Relaxed structures from a DFT study of gaseous AgCl(PH3); name: chloro(phosphine)silver

They can include metastable forms and fragments. An ion may have rearranged or come apart. Learned potentials proposed many of the starting structures.

The neutral form of AgCl(PH3) (1 Ag, 1 Cl, 3 H and 1 P atoms, singlet), relaxed in ωB97X-D3(BJ):
6
pbc="F F F"
Ag 0.631 -0.956 -0.97
Cl 1.591 -2.413 -2.447
P -0.342 0.52 0.527
H -1.739 0.504 0.677
H 0.021 0.446 1.882
H -0.162 1.899 0.331

The cation of AgCl(PH3) (1 Ag, 1 Cl, 3 H and 1 P atoms, charge +1, doublet), relaxed in ωB97X-D3(BJ):
6
pbc="F F F"
Ag 0.414 -0.881 -1.139
Cl 1.091 -2.281 -2.985
P -0.249 0.517 0.675
H -1.61 0.507 1.011
H 0.353 0.25 1.912
H 0 1.888 0.526

The anion of AgCl(PH3) (1 Ag, 1 Cl, 3 H and 1 P atoms, charge -1, doublet), relaxed in ωB97X-D3(BJ):
6
pbc="F F F"
Ag 0.187 -0.755 -1.425
Cl 1.108 -2.308 -3.04
P -0.061 0.36 0.772
H -1.448 0.31 1.003
H 0.213 0.666 2.249
H 0 1.727 0.442
